Relaxed surfaces of Ni2In3 (P-3m1)

Miller indices refer to the conventional cell with roughly a = 4.4 Å, c = 5.3 Å. A slab's termination, or an adsorbate's site, needn't be the most stable one. Unless it was free, the lattice is the bulk crystal's, which may come from another functional.

A (11-20) slab (12 In and 8 Ni atoms), relaxed in RPBE:
20
Lattice="5.3992 0 0 0 7.7815 0 0 0 21.079" pbc="T T F"
In 0 0 6.989
In 1.901 2.631 7.028
In 3.498 5.15 7.028
Ni 4.664 2.586 7.321
Ni 0.735 5.196 7.321
Ni 0.745 1.264 9.402
In 3.457 1.306 9.367
In 1.942 6.475 9.367
Ni 4.654 6.517 9.402
In 0 3.891 9.468
In 0 0 11.611
In 1.942 2.584 11.712
Ni 4.654 2.626 11.677
Ni 0.745 5.155 11.677
In 3.457 5.197 11.712
Ni 0.735 1.305 13.758
Ni 4.664 6.477 13.758
In 3.498 1.259 14.051
In 0 3.891 14.09
In 1.901 6.522 14.051

A (11-20) slab with H added as an adsorbate (1 H, 12 In and 8 Ni atoms), relaxed in RPBE with the first 10 atoms held:
21
Lattice="5.3992 0 0 0 7.7815 0 0 0 21.079" pbc="T T F"
In 0 0 5.739
In 1.901 2.631 5.778
In 3.498 5.15 5.778
Ni 4.664 2.586 6.071
Ni 0.735 5.196 6.071
In 3.457 1.306 8.117
In 1.942 6.475 8.117
Ni 0.745 1.264 8.152
In 0 3.891 8.218
Ni 4.654 6.517 8.152
In 5.397 0 10.35
In 1.891 2.6 10.439
In 3.507 5.178 10.44
Ni 4.622 2.595 10.451
Ni 0.776 5.186 10.453
Ni 0.608 1.238 12.585
Ni 4.792 6.543 12.584
In 3.367 1.365 12.8
In 0.002 3.89 12.834
In 2.034 6.418 12.798
H 0.003 7.779 13.515

A (11-20) slab with H added as an adsorbate (1 H, 12 In and 8 Ni atoms), relaxed in RPBE with the first 10 atoms held:
21
Lattice="5.3992 0 0 0 7.7815 0 0 0 21.079" pbc="T T F"
In 0 0 5.739
In 1.901 2.631 5.778
In 3.498 5.15 5.778
Ni 4.664 2.586 6.071
Ni 0.735 5.196 6.071
In 3.457 1.306 8.117
In 1.942 6.475 8.117
Ni 0.745 1.264 8.152
In 0 3.891 8.218
Ni 4.654 6.517 8.152
In 0.069 0 10.375
In 1.946 2.616 10.429
Ni 4.649 2.601 10.444
Ni 0.743 5.149 10.438
In 3.456 5.232 10.434
Ni 4.626 6.495 12.514
Ni 0.771 1.433 12.561
In 3.536 1.209 12.779
In 5.295 3.935 12.82
In 1.869 6.479 12.809
H 1.708 1.984 13.673

A (11-20) slab with CO added as an adsorbate (1 C, 12 In, 8 Ni and 1 O atoms), relaxed in RPBE with the first 10 atoms held:
22
Lattice="5.3992 0 0 0 7.7815 0 0 0 21.079" pbc="T T F"
In 0 0 5.739
In 1.901 2.631 5.778
In 3.498 5.15 5.778
Ni 4.664 2.586 6.071
Ni 0.735 5.196 6.071
In 3.457 1.306 8.117
In 1.942 6.475 8.117
Ni 0.745 1.264 8.152
In 0 3.891 8.218
Ni 4.654 6.517 8.152
In 0.106 0.02 10.395
Ni 0.765 5.187 10.382
In 3.471 5.251 10.401
In 1.921 2.645 10.454
Ni 4.659 2.6 10.471
Ni 4.629 6.488 12.501
In 3.45 1.164 12.591
Ni 0.683 1.382 12.765
In 5.259 3.958 12.758
In 1.894 6.371 12.845
C 0.856 1.415 14.528
O 0.965 1.424 15.687

A (11-20) slab with CO added as an adsorbate (1 C, 12 In, 8 Ni and 1 O atoms), relaxed in RPBE with the first 10 atoms held:
22
Lattice="5.3992 0 0 0 7.7815 0 0 0 21.079" pbc="T T F"
In 0 0 5.739
In 1.901 2.631 5.778
In 3.498 5.15 5.778
Ni 4.664 2.586 6.071
Ni 0.735 5.196 6.071
In 3.457 1.306 8.117
In 1.942 6.475 8.117
Ni 0.745 1.264 8.152
In 0 3.891 8.218
Ni 4.654 6.517 8.152
In 0 0 10.39
In 1.856 2.621 10.38
In 3.544 5.161 10.38
Ni 4.595 2.582 10.485
Ni 0.804 5.2 10.485
Ni 0.493 1.205 12.733
Ni 4.907 6.577 12.733
In 3.221 1.485 12.787
In 2.179 6.296 12.787
In 0 3.891 12.877
C 0 0 14.135
O 0 0 15.321
